Relaxed surfaces of Y3U2Ru4 (C2/m)

Miller indices refer to the conventional cell with roughly a = 8.4 Å, b = 4.8 Å, c = 9.3 Å, beta = 93.0°. A slab's termination, or an adsorbate's site, needn't be the most stable one. Unless it was free, the lattice is the bulk crystal's, which may come from another functional.

A (100) slab (12 Ru, 6 U and 9 Y atoms, net moment 7.1 μB), relaxed in RPBE:
27
Lattice="4.7855 0 0 0 9.1997 0 0 0 26.464" pbc="T T F"
Ru 0.33 7.553 7.339
U 3.735 5.921 7.467
Y 0.364 2.48 7.595
Y 2.59 0.068 8.75
Ru 2.124 5.84 8.998
Ru 2.773 3.183 9.133
Ru 0.136 1.279 10.143
Y 4.784 7.362 10.393
U 4.74 3.925 10.548
Y 2.421 1.751 11.752
Ru 2.382 7.926 11.787
U 2.371 5.157 11.94
Ru 4.759 6.009 13.133
Y 4.782 9.178 13.217
Ru 0.02 3.147 13.301
U 2.409 3.999 14.494
Ru 2.397 1.229 14.647
Y 2.358 7.405 14.681
U 0.04 5.231 15.886
Y 4.78 1.793 16.041
Ru 4.643 7.877 16.29
Ru 2.006 5.973 17.301
Ru 2.655 3.316 17.435
Y 2.19 9.087 17.683
Y 4.415 6.676 18.839
U 1.044 3.234 18.967
Ru 4.449 1.603 19.095

A (100) slab with H added as an adsorbate (1 H, 24 Ru, 12 U and 18 Y atoms, net moment 12 μB), relaxed in RPBE with the first 30 atoms held:
55
Lattice="-9.5711 0 0 -4.7855 -9.1997 0 0 0 26.464" pbc="T T F"
Ru -9.241 -1.647 6.089
Ru -4.456 -1.647 6.089
U -10.621 -3.278 6.217
U -5.836 -3.278 6.217
Y -9.207 -6.72 6.345
Y -4.421 -6.72 6.345
Y -11.767 -9.132 7.5
Y -6.981 -9.132 7.5
Ru -7.447 -3.36 7.748
Ru -2.661 -3.36 7.748
Ru -11.583 -6.017 7.883
Ru -6.798 -6.017 7.883
Ru -9.435 -7.921 8.893
Ru -4.649 -7.921 8.893
Y -9.572 -1.837 9.143
Y -4.787 -1.837 9.143
U -9.617 -5.275 9.298
U -4.831 -5.275 9.298
Y -11.936 -7.449 10.502
Y -7.15 -7.449 10.502
Ru -7.189 -1.273 10.537
Ru -2.404 -1.273 10.537
U -7.201 -4.043 10.69
U -2.415 -4.043 10.69
Ru -9.598 -3.191 11.883
Ru -4.812 -3.191 11.883
Y -9.574 -0.022 11.967
Y -4.789 -0.022 11.967
Ru -9.551 -6.053 12.051
Ru -4.765 -6.053 12.051
U -11.973 -5.209 13.2
Ru -11.973 -7.983 13.379
Ru -7.126 -7.913 13.352
Y -7.168 -1.837 13.406
Y -2.439 -1.791 13.461
U -7.132 -5.339 13.579
U -9.577 -3.929 14.629
Y -9.569 -7.496 14.695
U -4.721 -4.063 14.656
Y -4.745 -7.467 14.897
Ru -9.649 -1.347 15.026
Ru -4.838 -1.601 15.125
Ru -11.659 -5.932 15.999
Ru -7.519 -3.283 16.006
Ru -2.482 -3.204 16.185
Y -7.159 -0.165 16.415
Y -2.53 -0.106 16.476
Ru -6.117 -5.596 16.803
U -8.287 -5.75 17.351
Ru -9.644 -7.401 17.638
Y -5.023 -2.794 17.665
Y -9.705 -2.34 17.651
H -2.587 -2.251 17.687
U -3.355 -6.157 17.811
Ru -4.7 -7.832 18

A (100) slab with H added as an adsorbate (1 H, 24 Ru, 12 U and 18 Y atoms, net moment 12.3 μB), relaxed in RPBE with the first 30 atoms held:
55
Lattice="-9.5711 0 0 -4.7855 -9.1997 0 0 0 26.464" pbc="T T F"
Ru -9.241 -1.647 6.089
Ru -4.456 -1.647 6.089
U -10.621 -3.278 6.217
U -5.836 -3.278 6.217
Y -9.207 -6.72 6.345
Y -4.421 -6.72 6.345
Y -11.767 -9.132 7.5
Y -6.981 -9.132 7.5
Ru -7.447 -3.36 7.748
Ru -2.661 -3.36 7.748
Ru -11.583 -6.017 7.883
Ru -6.798 -6.017 7.883
Ru -9.435 -7.921 8.893
Ru -4.649 -7.921 8.893
Y -9.572 -1.837 9.143
Y -4.787 -1.837 9.143
U -9.617 -5.275 9.298
U -4.831 -5.275 9.298
Y -11.936 -7.449 10.502
Y -7.15 -7.449 10.502
Ru -7.189 -1.273 10.537
Ru -2.404 -1.273 10.537
U -7.201 -4.043 10.69
U -2.415 -4.043 10.69
Ru -9.598 -3.191 11.883
Ru -4.812 -3.191 11.883
Y -9.574 -0.022 11.967
Y -4.789 -0.022 11.967
Ru -9.551 -6.053 12.051
Ru -4.765 -6.053 12.051
U -11.972 -5.221 13.202
Ru -11.969 -7.994 13.37
Ru -7.135 -7.894 13.355
Y -7.167 -1.837 13.422
Y -2.436 -1.792 13.427
U -7.127 -5.333 13.579
Y -9.591 -7.474 14.701
U -4.699 -4.042 14.662
U -9.568 -3.913 14.656
Y -4.733 -7.459 14.895
Ru -9.657 -1.328 15.009
Ru -4.839 -1.547 15.107
Ru -7.528 -3.277 16.012
Ru -11.635 -5.911 16.066
Ru -2.506 -3.225 16.08
Y -2.569 -0.087 16.417
Y -7.181 -0.166 16.501
Ru -6.083 -5.579 16.813
U -8.263 -5.732 17.342
Ru -9.627 -7.372 17.657
Y -4.911 -2.765 17.659
Y -9.752 -2.216 17.665
U -3.397 -6.156 17.822
Ru -4.666 -7.931 17.939
H -8.569 -0.292 18.459

A (100) slab (24 Ru, 12 U and 18 Y atoms, net moment 12.4 μB), relaxed in RPBE with the first 30 atoms held:
54
Lattice="-9.5711 0 0 -4.7855 -9.1997 0 0 0 26.464" pbc="T T F"
Ru -9.241 -1.647 6.089
Ru -4.456 -1.647 6.089
U -10.621 -3.278 6.217
U -5.836 -3.278 6.217
Y -9.207 -6.72 6.345
Y -4.421 -6.72 6.345
Y -11.767 -9.132 7.5
Y -6.981 -9.132 7.5
Ru -7.447 -3.36 7.748
Ru -2.661 -3.36 7.748
Ru -11.583 -6.017 7.883
Ru -6.798 -6.017 7.883
Ru -9.435 -7.921 8.893
Ru -4.649 -7.921 8.893
Y -9.572 -1.837 9.143
Y -4.787 -1.837 9.143
U -9.617 -5.275 9.298
U -4.831 -5.275 9.298
Y -11.936 -7.449 10.502
Y -7.15 -7.449 10.502
Ru -7.189 -1.273 10.537
Ru -2.404 -1.273 10.537
U -7.201 -4.043 10.69
U -2.415 -4.043 10.69
Ru -9.598 -3.191 11.883
Ru -4.812 -3.191 11.883
Y -9.574 -0.022 11.967
Y -4.789 -0.022 11.967
Ru -9.551 -6.053 12.051
Ru -4.765 -6.053 12.051
U -11.962 -5.221 13.208
Ru -11.977 -7.978 13.374
Ru -7.122 -7.89 13.361
Y -7.168 -1.835 13.42
Y -2.438 -1.78 13.439
U -7.125 -5.342 13.579
U -9.571 -3.926 14.619
Y -9.585 -7.507 14.707
U -4.71 -4.027 14.662
Y -4.725 -7.447 14.91
Ru -9.662 -1.352 15.035
Ru -4.846 -1.533 15.13
Ru -7.547 -3.283 16.027
Ru -11.604 -5.906 16.082
Ru -2.527 -3.216 16.088
Y -7.203 -0.201 16.464
Y -2.518 -0.111 16.466
Ru -6.098 -5.56 16.812
U -8.267 -5.771 17.328
Ru -9.612 -7.431 17.646
Y -9.854 -2.438 17.644
Y -4.921 -2.753 17.677
U -3.346 -6.139 17.848
Ru -4.718 -7.794 18.01

A (100) slab with CO added as an adsorbate (1 C, 1 O, 24 Ru, 12 U and 18 Y atoms, net moment 13.1 μB), relaxed in RPBE with the first 30 atoms held:
56
Lattice="-9.5711 0 0 -4.7855 -9.1997 0 0 0 26.464" pbc="T T F"
Ru -9.241 -1.647 6.089
Ru -4.456 -1.647 6.089
U -10.621 -3.278 6.217
U -5.836 -3.278 6.217
Y -9.207 -6.72 6.345
Y -4.421 -6.72 6.345
Y -11.767 -9.132 7.5
Y -6.981 -9.132 7.5
Ru -7.447 -3.36 7.748
Ru -2.661 -3.36 7.748
Ru -11.583 -6.017 7.883
Ru -6.798 -6.017 7.883
Ru -9.435 -7.921 8.893
Ru -4.649 -7.921 8.893
Y -9.572 -1.837 9.143
Y -4.787 -1.837 9.143
U -9.617 -5.275 9.298
U -4.831 -5.275 9.298
Y -11.936 -7.449 10.502
Y -7.15 -7.449 10.502
Ru -7.189 -1.273 10.537
Ru -2.404 -1.273 10.537
U -7.201 -4.043 10.69
U -2.415 -4.043 10.69
Ru -9.598 -3.191 11.883
Ru -4.812 -3.191 11.883
Y -9.574 -0.022 11.967
Y -4.789 -0.022 11.967
Ru -9.551 -6.053 12.051
Ru -4.765 -6.053 12.051
U -11.911 -5.252 13.246
U -7.158 -5.249 13.27
Ru -11.937 -7.957 13.378
Ru -7.157 -7.927 13.358
Y -7.224 -1.799 13.442
Y -2.445 -1.785 13.435
U -9.568 -4.012 14.568
U -4.769 -4.017 14.654
Y -4.776 -7.467 14.822
Y -9.54 -7.548 14.877
Ru -9.713 -1.459 15.021
Ru -4.896 -1.428 14.99
Ru -7.618 -3.356 16.022
Ru -2.802 -3.337 15.953
Ru -11.666 -5.934 16.186
Ru -6.811 -5.974 16.297
Y -7.426 -0.162 16.508
Y -2.589 -0.181 16.625
C -5.07 -0.286 16.896
Y -9.955 -2.643 17.551
U -3.689 -5.983 17.741
U -8.562 -5.808 17.661
Y -5.185 -2.579 17.668
Ru -5.043 -7.63 17.94
Ru -9.939 -7.441 17.867
O -4.21 -0.648 18.091

A (100) slab (24 Ru, 12 U and 18 Y atoms, net moment 14.2 μB), relaxed in RPBE with the first 30 atoms held:
54
Lattice="-9.5711 0 0 -4.7855 -9.1997 0 0 0 26.464" pbc="T T F"
Ru -9.241 -1.647 6.089
Ru -4.456 -1.647 6.089
U -10.621 -3.278 6.217
U -5.836 -3.278 6.217
Y -9.207 -6.72 6.345
Y -4.421 -6.72 6.345
Y -11.767 -9.132 7.5
Y -6.981 -9.132 7.5
Ru -7.447 -3.36 7.748
Ru -2.661 -3.36 7.748
Ru -11.583 -6.017 7.883
Ru -6.798 -6.017 7.883
Ru -9.435 -7.921 8.893
Ru -4.649 -7.921 8.893
Y -9.572 -1.837 9.143
Y -4.787 -1.837 9.143
U -9.617 -5.275 9.298
U -4.831 -5.275 9.298
Y -11.936 -7.449 10.502
Y -7.15 -7.449 10.502
Ru -7.189 -1.273 10.537
Ru -2.404 -1.273 10.537
U -7.201 -4.043 10.69
U -2.415 -4.043 10.69
Ru -9.598 -3.191 11.883
Ru -4.812 -3.191 11.883
Y -9.574 -0.022 11.967
Y -4.789 -0.022 11.967
Ru -9.551 -6.053 12.051
Ru -4.765 -6.053 12.051
U -11.948 -5.201 13.241
U -7.156 -5.203 13.25
Ru -11.955 -7.961 13.398
Ru -7.17 -7.958 13.388
Y -7.213 -1.792 13.431
Y -2.431 -1.79 13.433
U -9.538 -3.954 14.641
U -4.744 -3.976 14.63
Y -9.569 -7.402 14.787
Y -4.79 -7.412 14.796
Ru -9.723 -1.318 15.05
Ru -4.929 -1.335 15.044
Ru -7.584 -3.227 16.047
Ru -2.766 -3.229 16.052
Ru -11.702 -5.886 16.176
Ru -6.887 -5.871 16.227
Y -7.373 -0.119 16.435
Y -2.606 -0.115 16.44
Y -5.155 -2.561 17.583
Y -9.956 -2.522 17.598
U -8.52 -5.961 17.724
U -3.729 -5.975 17.72
Ru -9.909 -7.586 17.839
Ru -5.107 -7.609 17.849

A (100) slab with CO added as an adsorbate (1 C, 1 O, 24 Ru, 12 U and 18 Y atoms, net moment 10.6 μB), relaxed in RPBE with the first 30 atoms held:
56
Lattice="-9.5711 0 0 -4.7855 -9.1997 0 0 0 26.464" pbc="T T F"
Ru -9.241 -1.647 6.089
Ru -4.456 -1.647 6.089
U -10.621 -3.278 6.217
U -5.836 -3.278 6.217
Y -9.207 -6.72 6.345
Y -4.421 -6.72 6.345
Y -11.767 -9.132 7.5
Y -6.981 -9.132 7.5
Ru -7.447 -3.36 7.748
Ru -2.661 -3.36 7.748
Ru -11.583 -6.017 7.883
Ru -6.798 -6.017 7.883
Ru -9.435 -7.921 8.893
Ru -4.649 -7.921 8.893
Y -9.572 -1.837 9.143
Y -4.787 -1.837 9.143
U -9.617 -5.275 9.298
U -4.831 -5.275 9.298
Y -11.936 -7.449 10.502
Y -7.15 -7.449 10.502
Ru -7.189 -1.273 10.537
Ru -2.404 -1.273 10.537
U -7.201 -4.043 10.69
U -2.415 -4.043 10.69
Ru -9.598 -3.191 11.883
Ru -4.812 -3.191 11.883
Y -9.574 -0.022 11.967
Y -4.789 -0.022 11.967
Ru -9.551 -6.053 12.051
Ru -4.765 -6.053 12.051
Ru -11.993 -7.796 13.305
Ru -7.204 -7.783 13.399
U -7.234 -5.36 13.423
U -11.917 -5.327 13.41
Y -2.384 -1.797 13.409
Y -7.178 -1.78 13.455
U -9.527 -4.092 14.538
U -4.739 -3.951 14.589
Y -4.774 -7.556 14.888
Y -9.716 -7.625 15.026
Ru -9.596 -1.74 15.117
Ru -4.735 -1.424 15.101
Ru -2.581 -3.453 15.902
Ru -7.3 -3.488 16.062
Y -2.323 -0.326 16.498
Y -7.273 -0.48 16.659
Ru -5.302 -5.273 16.766
Ru -10.5 -5.441 16.967
C -4.757 -0.212 17.063
U -7.607 -5.864 17.16
U -12.49 -6.226 17.638
Y -9.777 -2.831 17.744
Y -4.717 -2.602 17.799
Ru -4.505 -7.715 17.883
Ru -8.901 -7.471 17.862
O -5.664 -0.677 18.149

A (100) slab with CO added as an adsorbate (1 C, 1 O, 24 Ru, 12 U and 18 Y atoms, net moment 12.4 μB), relaxed in RPBE with the first 30 atoms held:
56
Lattice="-9.5711 0 0 -4.7855 -9.1997 0 0 0 26.464" pbc="T T F"
Ru -9.241 -1.647 6.089
Ru -4.456 -1.647 6.089
U -10.621 -3.278 6.217
U -5.836 -3.278 6.217
Y -9.207 -6.72 6.345
Y -4.421 -6.72 6.345
Y -11.767 -9.132 7.5
Y -6.981 -9.132 7.5
Ru -7.447 -3.36 7.748
Ru -2.661 -3.36 7.748
Ru -11.583 -6.017 7.883
Ru -6.798 -6.017 7.883
Ru -9.435 -7.921 8.893
Ru -4.649 -7.921 8.893
Y -9.572 -1.837 9.143
Y -4.787 -1.837 9.143
U -9.617 -5.275 9.298
U -4.831 -5.275 9.298
Y -11.936 -7.449 10.502
Y -7.15 -7.449 10.502
Ru -7.189 -1.273 10.537
Ru -2.404 -1.273 10.537
U -7.201 -4.043 10.69
U -2.415 -4.043 10.69
Ru -9.598 -3.191 11.883
Ru -4.812 -3.191 11.883
Y -9.574 -0.022 11.967
Y -4.789 -0.022 11.967
Ru -9.551 -6.053 12.051
Ru -4.765 -6.053 12.051
U -11.993 -5.233 13.219
Ru -7.138 -7.914 13.332
Ru -11.996 -7.963 13.399
Y -7.21 -1.838 13.385
Y -2.41 -1.8 13.439
U -7.141 -5.336 13.538
U -4.775 -4.063 14.638
Y -9.564 -7.493 14.687
U -9.6 -3.897 14.784
Y -4.799 -7.45 14.9
Ru -9.641 -1.284 15.022
Ru -4.831 -1.624 15.064
Ru -7.449 -3.226 15.968
Ru -11.647 -5.972 16.081
Ru -2.51 -3.182 16.136
Y -7.16 -0.12 16.381
Y -2.557 -0.091 16.479
Ru -6.213 -5.586 16.811
C -10.604 -4.388 17.002
U -8.398 -5.713 17.376
Ru -9.587 -7.546 17.613
Y -4.955 -2.726 17.645
U -3.498 -6.185 17.845
Y -9.643 -2.246 17.776
Ru -4.775 -7.905 18.017
O -10.165 -4.378 18.341

A (100) slab (24 Ru, 12 U and 18 Y atoms, net moment 12 μB), relaxed in RPBE with the first 30 atoms held:
54
Lattice="-9.5711 0 0 -4.7855 -9.1997 0 0 0 26.464" pbc="T T F"
Ru -9.241 -1.647 6.089
Ru -4.456 -1.647 6.089
U -10.621 -3.278 6.217
U -5.836 -3.278 6.217
Y -9.207 -6.72 6.345
Y -4.421 -6.72 6.345
Y -11.767 -9.132 7.5
Y -6.981 -9.132 7.5
Ru -7.447 -3.36 7.748
Ru -2.661 -3.36 7.748
Ru -11.583 -6.017 7.883
Ru -6.798 -6.017 7.883
Ru -9.435 -7.921 8.893
Ru -4.649 -7.921 8.893
Y -9.572 -1.837 9.143
Y -4.787 -1.837 9.143
U -9.617 -5.275 9.298
U -4.831 -5.275 9.298
Y -11.936 -7.449 10.502
Y -7.15 -7.449 10.502
Ru -7.189 -1.273 10.537
Ru -2.404 -1.273 10.537
U -7.201 -4.043 10.69
U -2.415 -4.043 10.69
Ru -9.598 -3.191 11.883
Ru -4.812 -3.191 11.883
Y -9.574 -0.022 11.967
Y -4.789 -0.022 11.967
Ru -9.551 -6.053 12.051
Ru -4.765 -6.053 12.051
Ru -11.98 -7.84 13.332
Ru -7.214 -7.863 13.4
U -11.931 -5.298 13.408
Y -7.189 -1.793 13.411
Y -2.382 -1.8 13.406
U -7.202 -5.351 13.468
U -9.483 -4.001 14.585
U -4.74 -3.923 14.584
Y -9.681 -7.474 14.92
Y -4.792 -7.508 14.863
Ru -4.815 -1.45 15.048
Ru -9.595 -1.542 15.103
Ru -2.614 -3.294 15.971
Ru -7.326 -3.339 16.073
Y -2.445 -0.237 16.415
Y -7.204 -0.38 16.49
Ru -5.505 -5.349 16.789
Ru -10.602 -5.314 16.931
U -7.742 -5.827 17.26
U -12.475 -6.266 17.687
Y -4.822 -2.688 17.709
Y -9.71 -2.617 17.707
Ru -4.476 -7.781 17.827
Ru -9.055 -7.459 17.85

A (100) slab with H added as an adsorbate (1 H, 24 Ru, 12 U and 18 Y atoms, net moment 10.7 μB), relaxed in RPBE with the first 30 atoms held:
55
Lattice="-9.5711 0 0 -4.7855 -9.1997 0 0 0 26.464" pbc="T T F"
Ru -9.241 -1.647 6.089
Ru -4.456 -1.647 6.089
U -10.621 -3.278 6.217
U -5.836 -3.278 6.217
Y -9.207 -6.72 6.345
Y -4.421 -6.72 6.345
Y -11.767 -9.132 7.5
Y -6.981 -9.132 7.5
Ru -7.447 -3.36 7.748
Ru -2.661 -3.36 7.748
Ru -11.583 -6.017 7.883
Ru -6.798 -6.017 7.883
Ru -9.435 -7.921 8.893
Ru -4.649 -7.921 8.893
Y -9.572 -1.837 9.143
Y -4.787 -1.837 9.143
U -9.617 -5.275 9.298
U -4.831 -5.275 9.298
Y -11.936 -7.449 10.502
Y -7.15 -7.449 10.502
Ru -7.189 -1.273 10.537
Ru -2.404 -1.273 10.537
U -7.201 -4.043 10.69
U -2.415 -4.043 10.69
Ru -9.598 -3.191 11.883
Ru -4.812 -3.191 11.883
Y -9.574 -0.022 11.967
Y -4.789 -0.022 11.967
Ru -9.551 -6.053 12.051
Ru -4.765 -6.053 12.051
Ru -11.958 -7.922 13.285
U -12.057 -5.276 13.286
Ru -7.278 -7.773 13.415
Y -7.196 -1.847 13.425
Y -2.36 -1.806 13.385
U -7.218 -5.413 13.618
U -4.76 -4.146 14.527
U -9.586 -3.928 14.795
Y -4.678 -7.651 14.869
Y -9.807 -7.325 14.922
Ru -4.742 -1.816 15.093
Ru -9.56 -1.427 15.146
Ru -2.253 -3.375 15.87
Ru -7.326 -3.397 16.021
Y -2.56 -0.169 16.365
Y -6.912 -0.472 16.595
Ru -5.766 -5.695 16.767
U -7.928 -5.803 17.417
U -12.542 -6.413 17.676
Y -4.567 -3.111 17.663
Ru -4.376 -8.105 17.771
Ru -9.365 -7.378 17.848
Ru -10.9 -5.003 17.782
Y -9.529 -2.268 17.813
H -8.343 -0.389 18.513

A (100) slab with H added as an adsorbate (1 H, 24 Ru, 12 U and 18 Y atoms, net moment 11.7 μB), relaxed in RPBE with the first 30 atoms held:
55
Lattice="-9.5711 0 0 -4.7855 -9.1997 0 0 0 26.464" pbc="T T F"
Ru -9.241 -1.647 6.089
Ru -4.456 -1.647 6.089
U -10.621 -3.278 6.217
U -5.836 -3.278 6.217
Y -9.207 -6.72 6.345
Y -4.421 -6.72 6.345
Y -11.767 -9.132 7.5
Y -6.981 -9.132 7.5
Ru -7.447 -3.36 7.748
Ru -2.661 -3.36 7.748
Ru -11.583 -6.017 7.883
Ru -6.798 -6.017 7.883
Ru -9.435 -7.921 8.893
Ru -4.649 -7.921 8.893
Y -9.572 -1.837 9.143
Y -4.787 -1.837 9.143
U -9.617 -5.275 9.298
U -4.831 -5.275 9.298
Y -11.936 -7.449 10.502
Y -7.15 -7.449 10.502
Ru -7.189 -1.273 10.537
Ru -2.404 -1.273 10.537
U -7.201 -4.043 10.69
U -2.415 -4.043 10.69
Ru -9.598 -3.191 11.883
Ru -4.812 -3.191 11.883
Y -9.574 -0.022 11.967
Y -4.789 -0.022 11.967
Ru -9.551 -6.053 12.051
Ru -4.765 -6.053 12.051
Ru -11.98 -7.904 13.337
Ru -7.218 -7.852 13.399
U -11.946 -5.296 13.399
Y -7.188 -1.829 13.414
Y -2.383 -1.802 13.387
U -7.226 -5.34 13.453
U -9.509 -4.013 14.589
U -4.727 -3.943 14.586
Y -4.78 -7.489 14.839
Y -9.693 -7.459 14.904
Ru -4.8 -1.461 15.025
Ru -9.584 -1.566 15.078
Ru -2.56 -3.273 15.958
Ru -7.306 -3.32 16.179
Y -2.419 -0.205 16.371
Y -7.198 -0.356 16.464
Ru -5.462 -5.338 16.784
Ru -10.592 -5.313 16.969
U -7.728 -5.844 17.195
U -12.48 -6.263 17.681
Y -9.756 -2.599 17.709
Y -4.711 -2.645 17.688
H -7.262 -2.39 17.716
Ru -4.472 -7.796 17.798
Ru -9.033 -7.474 17.815

A (100) slab (24 Ru, 12 U and 18 Y atoms, net moment 10.3 μB), relaxed in RPBE with the first 30 atoms held:
54
Lattice="-9.5711 0 0 -4.7855 -9.1997 0 0 0 26.464" pbc="T T F"
Ru -9.241 -1.647 6.089
Ru -4.456 -1.647 6.089
U -10.621 -3.278 6.217
U -5.836 -3.278 6.217
Y -9.207 -6.72 6.345
Y -4.421 -6.72 6.345
Y -11.767 -9.132 7.5
Y -6.981 -9.132 7.5
Ru -7.447 -3.36 7.748
Ru -2.661 -3.36 7.748
Ru -11.583 -6.017 7.883
Ru -6.798 -6.017 7.883
Ru -9.435 -7.921 8.893
Ru -4.649 -7.921 8.893
Y -9.572 -1.837 9.143
Y -4.787 -1.837 9.143
U -9.617 -5.275 9.298
U -4.831 -5.275 9.298
Y -11.936 -7.449 10.502
Y -7.15 -7.449 10.502
Ru -7.189 -1.273 10.537
Ru -2.404 -1.273 10.537
U -7.201 -4.043 10.69
U -2.415 -4.043 10.69
Ru -9.598 -3.191 11.883
Ru -4.812 -3.191 11.883
Y -9.574 -0.022 11.967
Y -4.789 -0.022 11.967
Ru -9.551 -6.053 12.051
Ru -4.765 -6.053 12.051
Ru -11.957 -7.881 13.218
U -12.029 -5.278 13.291
Ru -7.267 -7.767 13.441
Y -2.363 -1.793 13.4
Y -7.194 -1.817 13.473
U -7.241 -5.467 13.668
U -4.778 -4.175 14.529
U -9.576 -3.978 14.721
Y -4.584 -7.712 14.903
Y -9.896 -7.466 14.988
Ru -4.763 -1.882 15.179
Ru -9.524 -1.506 15.297
Ru -2.261 -3.41 15.811
Ru -7.324 -3.55 16.025
Y -2.551 -0.233 16.415
Ru -5.846 -5.881 16.815
Y -6.918 -0.74 16.758
U -7.977 -5.947 17.465
Ru -11.102 -5.372 17.505
Y -4.391 -3.37 17.685
Ru -4.563 -8.38 17.763
Y -9.738 -2.618 17.828
Ru -9.39 -7.546 17.906
U -12.641 -6.811 18.061
